Relaxed point defects in HfSn2Ba3O9 (P4/mmm)

Each is one defect in a periodic cell, named by the atoms that it adds and removes. Nearby atoms may have rearranged, and its site needn't be the most stable one. Unless it was free, the lattice is the bulk crystal's, which may come from another functional.

Sn in place of one O atom (Ba24Hf8O71Sn17, charge +3, atomic moments summing to 0.9 μB), loosely relaxed in r2SCAN:
120
Lattice="8.3076 8.3076 0 -8.3076 8.3076 0 0 0 12.4006" pbc="T T T"
O 0.014 2.077 0.005
O -4.145 6.229 0.008
O 4.164 6.231 0.008
O -2.086 8.326 0.006
O 4.135 10.384 0.02
O -2.086 12.442 0.006
Ba -6.135 10.384 1.833
O -0.034 4.252 2.024
Ba 6.134 6.156 1.988
Ba -2.175 6.305 1.985
Ba 2.085 6.273 2.001
Ba 2.066 10.384 2.048
Ba 6.135 10.382 1.985
Ba 2.083 14.496 2.001
O -0.033 16.521 2.026
O 4.1 4.113 2.08
O -4.208 8.347 2.08
O -0.011 8.286 2.066
O 4.139 8.292 2.066
Ba -2.085 10.384 2.052
O -0.011 12.48 2.066
O 4.138 12.475 2.066
Sn -0.181 4.483 4.006
Sn -0.176 16.289 4.012
O -2.179 4.406 4.132
O 3.9 6.166 4.12
O -4.411 6.294 4.12
O -2.085 8.141 4.118
O 6.131 8.058 4.134
Sn -4.153 8.349 4.147
Sn 4.077 8.286 4.118
Sn -0.021 8.368 4.126
O 2.046 8.475 4.114
O -0.174 10.384 4.091
O 4.296 10.384 4.122
O 2.045 12.294 4.116
Sn -4.153 12.418 4.148
Sn -0.021 12.4 4.126
Sn 4.076 12.482 4.119
O -2.085 12.626 4.118
O 2.016 3.7 4.207
O 0.231 6.346 4.241
O -6.292 8.76 4.208
O -3.93 10.383 4.213
O 0.228 14.424 4.239
Sn 0.571 2.081 4.649
O 0.059 0.384 6.13
O 0.061 3.76 6.129
Ba 6.169 6.176 6.242
Ba -2.14 6.284 6.241
O -4.118 8.286 6.245
O 4.114 8.274 6.188
O -0.014 8.377 6.194
Ba -2.013 10.384 6.242
Ba 2.046 10.384 6.209
O -0.015 12.392 6.194
O -4.116 12.481 6.245
O 4.113 12.493 6.189
Ba -6.198 6.214 6.253
Ba 2.113 6.246 6.252
Ba 5.998 10.382 6.281
Ba -5.783 10.383 6.648
O -0.023 6.174 8.115
O -0.023 14.592 8.118
Sn 0.007 0.04 8.249
O -2.074 4.088 8.207
O 6.232 8.371 8.209
O 4.098 10.384 8.237
Sn 0.008 4.112 8.251
O 2.119 4.181 8.294
O -4.102 6.205 8.285
O 4.207 6.254 8.285
Sn -4.092 8.249 8.33
O -6.188 8.278 8.295
O -2.049 8.288 8.283
Sn 0.013 8.295 8.251
O 2.075 8.252 8.264
Sn 4.143 8.309 8.267
O 0.032 10.384 8.309
Sn -4.092 12.518 8.329
O -2.049 12.479 8.284
Sn 0.013 12.472 8.252
O 2.076 12.515 8.264
Sn 4.143 12.457 8.267
O 0.105 2.076 8.398
O -4.039 10.383 8.394
O -0.017 4.194 10.299
O 4.173 4.187 10.346
Ba -2.053 6.21 10.306
Ba 2.064 6.236 10.31
O -4.134 8.274 10.346
O 0.001 8.252 10.305
O 4.158 8.328 10.314
Ba -2.034 10.384 10.325
Ba 2.057 10.383 10.302
Ba 6.224 10.383 10.309
O 4.157 12.439 10.314
O 0.002 12.515 10.306
Ba 2.063 14.531 10.311
Ba -2.053 14.557 10.307
O -0.018 16.573 10.299
Ba -6.223 10.383 10.359
Hf -0.022 4.173 12.346
Hf 8.286 8.288 12.347
O -2.09 4.125 12.381
O 2.067 4.168 12.374
Hf 4.156 4.161 12.379
O -0.033 6.235 12.369
O -6.241 8.292 12.373
Hf -4.152 8.3 12.379
Hf -0.005 8.305 12.386
O 2.07 8.283 12.387
Hf 4.14 8.314 12.374
O 6.217 8.335 12.382
O -4.175 10.384 12.372
O 0.015 10.384 12.368
Hf -0.005 12.462 12.386
O 2.071 12.486 12.386
Hf 4.14 12.454 12.374
O -0.034 14.533 12.372

Sn in place of one O atom (Ba24Hf8O71Sn17, charge +5, atomic moments summing to 0.8 μB), loosely relaxed in r2SCAN:
120
Lattice="8.3076 8.3076 0 -8.3076 8.3076 0 0 0 12.4006" pbc="T T T"
O -2.102 4.281 0.017
O 3.93 6.187 0.004
O -4.378 6.276 0.004
O -2.117 8.196 0.014
O 6.205 8.181 0.017
Hf 4.071 8.3 0.018
Hf -0.012 8.395 0.013
O 2.045 8.435 0.016
O -0.158 10.385 0.013
O 4.236 10.385 0.009
O 2.045 12.335 0.017
Hf -0.013 12.375 0.013
Hf 4.071 12.47 0.018
O -2.117 12.574 0.014
Hf -0.162 4.509 0.16
Hf -0.162 16.261 0.16
O -0.021 4.139 2.078
O 4.091 4.134 2.056
O -4.169 4.171 2.082
O -4.217 8.329 2.056
O -0.023 8.315 2.076
O 4.139 8.291 2.081
O 8.287 8.322 2.078
Ba -2.081 10.385 2.147
Ba 2.067 10.385 2.147
O -0.023 12.455 2.075
Ba 6.127 6.159 2.201
Ba -2.18 6.303 2.201
Ba 2.105 6.296 2.19
Ba 6.117 10.385 2.184
Ba 2.105 14.474 2.19
Ba -6.15 10.385 2.301
O 0.009 2.077 4.138
O -2.084 4.137 4.123
O 2.063 4.171 4.143
Sn 4.147 4.159 4.149
O -4.151 6.23 4.13
O -0.032 6.223 4.092
O 4.156 6.233 4.13
O -6.245 8.292 4.143
Sn -4.161 8.303 4.149
O -2.091 8.318 4.122
O 2.071 8.289 4.144
O 6.223 8.326 4.123
O -4.165 10.385 4.149
O 4.144 10.385 4.113
O -2.091 12.452 4.123
O 2.07 12.48 4.144
O -0.032 14.547 4.093
Sn -0.017 4.159 4.17
Sn -0.008 8.303 4.151
Sn 4.145 8.314 4.161
Sn 8.291 8.304 4.17
O 0.007 10.385 4.173
Sn -0.008 12.467 4.151
Sn 4.145 12.456 4.161
Ba -6.218 10.385 6.142
O -0.013 4.192 6.213
O 4.152 4.184 6.181
Ba -2.052 6.201 6.191
Ba 2.068 6.237 6.196
Ba 6.255 6.261 6.191
O -0.002 8.216 6.218
O -4.156 8.278 6.181
O 4.178 8.335 6.21
Ba -2.034 10.385 6.182
Ba 2.059 10.385 6.206
Ba 6.221 10.385 6.195
O 4.177 12.436 6.21
O -0.002 12.555 6.219
Ba 2.068 14.533 6.196
O -0.014 16.578 6.213
O -4 10.385 8.122
O 0.147 2.077 8.195
Sn 4.226 4.238 8.187
O -4.102 6.194 8.249
O 4.206 6.268 8.249
Sn -4.081 8.225 8.187
O 0.018 10.385 8.228
Sn 0.011 0.048 8.254
O -2.052 4.081 8.343
Sn 0.011 4.107 8.254
O 2.109 4.189 8.263
O -6.198 8.274 8.262
O -2.044 8.263 8.259
Sn 0.014 8.292 8.274
O 2.074 8.256 8.274
Sn 4.148 8.318 8.253
O 6.255 8.381 8.343
O 4.098 10.385 8.288
O -2.044 12.507 8.259
Sn 0.014 12.478 8.274
O 2.074 12.514 8.274
Sn 4.148 12.452 8.253
O -0.015 6.147 8.459
O -0.015 14.623 8.459
Ba -5.699 10.385 9.804
Ba -2.006 10.385 10.245
Ba 5.986 10.385 10.248
O -4.18 4.179 10.335
O 4.173 4.186 10.285
Ba -6.185 6.188 10.254
Ba 6.165 6.195 10.264
Ba -2.143 6.267 10.264
Ba 2.122 6.275 10.254
O -4.135 8.276 10.285
O 4.128 8.283 10.335
O -0.019 8.354 10.338
Ba 2.055 10.385 10.28
O -0.019 12.416 10.338
O 0.011 0.452 10.527
O 0.011 3.703 10.528
Sn 0.671 2.077 11.721
O 0.158 6.336 12.332
O -4.054 10.385 12.309
O 0.158 14.434 12.331
O 1.869 3.667 12.364
Hf -4.107 8.338 12.395
O -6.439 8.795 12.364
Hf -4.107 12.432 12.395

Sn in place of one Ba atom (Ba23Hf8O72Sn17, charge +2), loosely relaxed in r2SCAN:
120
Lattice="8.3076 8.3076 0 -8.3076 8.3076 0 0 0 12.4006" pbc="T T T"
O -0.01 2.077 0.001
O -4.161 6.229 0.01
O -0.007 6.229 0.031
O 4.156 6.229 0.03
O 2.074 8.308 0.011
O 6.222 8.3 -0.001
O -4.149 10.385 -0.001
O -0.01 10.389 0.015
O 4.159 10.389 0.014
O 2.074 12.457 0.014
O 0.003 14.536 0.011
O -2.072 4.159 0.051
O -2.087 12.467 0.05
Ba -6.234 10.37 1.885
Ba 2.074 6.274 2.036
Ba -2.052 10.381 2.042
Ba 6.199 10.38 2.043
Ba 2.075 14.51 2.032
O 0.13 4.119 2.138
O 4.017 4.117 2.138
O -4.178 4.188 2.089
Ba -2.051 6.206 2.054
Ba 6.196 6.207 2.055
O -4.089 8.291 2.065
O -0.066 8.294 2.092
O 4.212 8.297 2.093
O 8.235 8.289 2.065
Ba 2.073 10.381 2.08
O 0.018 12.497 2.089
O -6.235 8.387 3.996
O -2.069 4.088 4.061
O 0.076 6.2 4.14
O 4.069 6.2 4.139
Sn -4.098 8.246 4.071
Sn 8.244 8.247 4.071
Sn 0.019 8.304 4.145
O 2.074 8.31 4.08
Sn 4.128 8.304 4.145
O 0.003 10.374 4.122
O 4.144 10.374 4.124
O -2.091 12.394 4.062
Sn -0.002 12.437 4.138
Sn 4.15 12.437 4.138
O 0.226 2.027 4.181
Sn -0.021 4.145 4.182
O -4.145 6.237 4.228
O -4.387 10.335 4.183
Sn -4.14 12.454 4.182
O 2.074 12.493 4.156
O -0.015 14.545 4.23
O -2.091 8.331 4.274
O 6.238 8.331 4.276
O 2.073 3.759 4.619
Sn -6.234 10.009 5.342
O -7.799 8.67 6.144
O -4.669 8.666 6.144
Ba -2.096 2.109 6.242
O -4.115 4.121 6.19
O -0.178 4.162 6.211
Ba -2.037 6.182 6.235
Ba 6.185 6.184 6.234
O 0.064 8.296 6.192
O 4.084 8.293 6.193
Ba -2.065 10.417 6.243
Ba 2.075 10.373 6.209
O -0.043 12.426 6.19
O -3.983 12.472 6.211
Ba 2.074 14.488 6.219
Ba 2.074 6.217 6.256
O -4.172 6.284 8.129
O -2.132 8.304 8.104
O 6.281 8.305 8.103
O 0.013 14.592 8.126
O 2.075 12.47 8.239
Sn 0.056 0.061 8.262
Sn 0.015 4.137 8.254
Sn 4.134 4.138 8.253
Sn -4.152 4.17 8.256
O -2.09 4.187 8.311
O 2.074 4.198 8.262
O -0.009 6.236 8.263
O 4.157 6.236 8.265
Sn -0.011 8.311 8.252
O 2.074 8.317 8.3
Sn 4.159 8.31 8.251
Sn -4.215 8.369 8.262
O -0.019 10.387 8.268
O 4.167 10.387 8.268
O -2.069 12.495 8.311
Sn -0.007 12.478 8.256
O -0.066 2.097 8.359
O -4.093 10.405 8.358
O -6.234 8.284 8.485
Ba -2.082 2.092 10.306
Ba 2.073 2.106 10.277
O -4.173 4.193 10.318
O 0.003 4.179 10.335
O 4.147 4.179 10.335
Ba -2.076 6.234 10.285
Ba 2.073 6.238 10.3
Ba 6.226 6.236 10.285
O -4.087 8.28 10.321
O -0.053 8.307 10.314
O 4.2 8.308 10.314
O 8.236 8.278 10.321
Ba -2.075 10.401 10.305
Ba 2.072 10.386 10.3
O 0.014 12.501 10.318
Ba 2.073 14.537 10.314
Hf 0.006 4.159 12.38
O 2.074 4.155 12.38
Hf 4.142 4.159 12.381
O -6.234 8.31 12.395
Hf -4.138 8.298 12.36
O -2.074 8.301 12.399
Hf -0.012 8.31 12.393
Hf 4.16 8.31 12.394
Hf 8.285 8.298 12.36
Hf 0.002 12.467 12.395
Hf 4.146 12.467 12.396

Sn in place of one Ba atom (Ba23Hf8O72Sn17, charge +1, atomic moments summing to 0.8 μB), relaxed in r2SCAN:
120
Lattice="8.3076 8.3076 0 -8.3076 8.3076 0 0 0 12.4006" pbc="T T T"
O -2.077 4.155 0.028
O -4.163 6.23 0.019
O -0.005 6.23 0.025
O 4.154 6.23 0.024
O -2.079 8.304 0.012
O 2.074 8.304 0.009
O 6.226 8.304 0.012
O -0.008 10.387 0.012
O 4.156 10.387 0.012
O -2.082 12.463 0.028
O 2.074 12.461 0.013
O 0.003 14.538 0.02
Ba 2.073 2.085 1.954
Ba -2.059 10.389 2.05
Ba 6.206 10.39 2.049
Ba 2.075 14.514 2.048
O 0.068 4.115 2.1
O 4.08 4.115 2.1
Ba -2.057 6.209 2.055
Ba 2.074 6.25 2.057
Ba 6.203 6.207 2.055
O -4.127 8.316 2.08
O -0.047 8.307 2.08
O 4.195 8.308 2.08
O 8.274 8.316 2.08
Ba 2.073 10.382 2.078
O 0.016 12.48 2.08
O 4.132 12.479 2.079
O -2.066 4.099 4.066
O 0.026 6.225 4.11
O 4.122 6.226 4.109
Sn -4.111 8.264 4.106
Sn 0.011 8.308 4.139
O 2.073 8.309 4.076
Sn 4.136 8.309 4.139
Sn 8.258 8.263 4.106
O -6.234 8.428 4.096
O 0.004 10.378 4.119
O 4.144 10.379 4.119
O -2.093 12.406 4.067
Sn -0.006 12.443 4.135
Sn 4.154 12.444 4.134
O 0.206 2.052 4.238
Sn -0.002 4.162 4.157
Sn 4.15 4.162 4.158
O -4.158 6.231 4.175
O -2.087 8.338 4.227
O 6.234 8.339 4.228
O -4.365 10.361 4.238
O 2.074 12.476 4.156
O -0.003 14.538 4.175
O 2.074 3.969 4.365
Sn -6.234 10.067 5.511
Ba -2.074 2.099 6.229
O -4.111 4.126 6.189
O -0.148 4.212 6.2
Ba -2.057 6.205 6.231
Ba 2.074 6.213 6.232
O 0.058 8.298 6.191
O 4.088 8.298 6.191
O -7.976 8.489 6.166
O -4.492 8.489 6.167
Ba -2.086 10.406 6.228
Ba 2.074 10.369 6.206
O -0.049 12.432 6.19
O -4.012 12.521 6.2
Ba -2.102 14.511 6.231
Ba 2.074 14.5 6.222
O -2.111 8.298 8.142
O 6.258 8.298 8.142
Sn 0.02 4.132 8.245
Sn 4.129 4.133 8.245
O -4.162 6.251 8.185
O 2.075 12.459 8.237
O 0.002 14.559 8.184
Sn -4.149 4.16 8.257
O -2.083 4.173 8.305
O 2.075 4.224 8.291
O -0.012 6.233 8.269
O 4.16 6.234 8.27
Sn -8.268 8.343 8.251
Sn -4.199 8.343 8.251
Sn -0.01 8.305 8.252
O 2.073 8.316 8.306
Sn 4.156 8.306 8.252
O -0.018 10.384 8.269
O 4.166 10.384 8.269
O -2.076 12.481 8.306
Sn -0.009 12.467 8.257
O -0.075 2.084 8.353
O -4.086 10.393 8.353
O -6.234 8.263 8.453
Ba -2.077 2.085 10.306
Ba 2.073 2.095 10.267
O -4.175 4.176 10.322
O 0.001 4.173 10.328
O 4.148 4.173 10.329
Ba -2.076 6.231 10.288
Ba 2.073 6.228 10.298
Ba 6.224 6.23 10.288
O -4.098 8.28 10.323
O -0.045 8.308 10.319
O 4.194 8.309 10.319
O 8.246 8.279 10.322
Ba -2.083 10.392 10.306
Ba 2.073 10.379 10.303
O 0.017 12.484 10.322
Ba 2.074 14.539 10.314
O -0.004 2.075 12.395
Hf 0.004 4.155 12.381
O 2.074 4.155 12.39
Hf 4.145 4.155 12.381
O -6.234 8.31 12.397
Hf -4.146 8.303 12.371
Hf -0.011 8.308 12.394
Hf 4.158 8.308 12.394
Hf 8.294 8.303 12.37
O -4.155 10.383 12.396
Hf 0.001 12.465 12.395
Hf 4.147 12.465 12.394
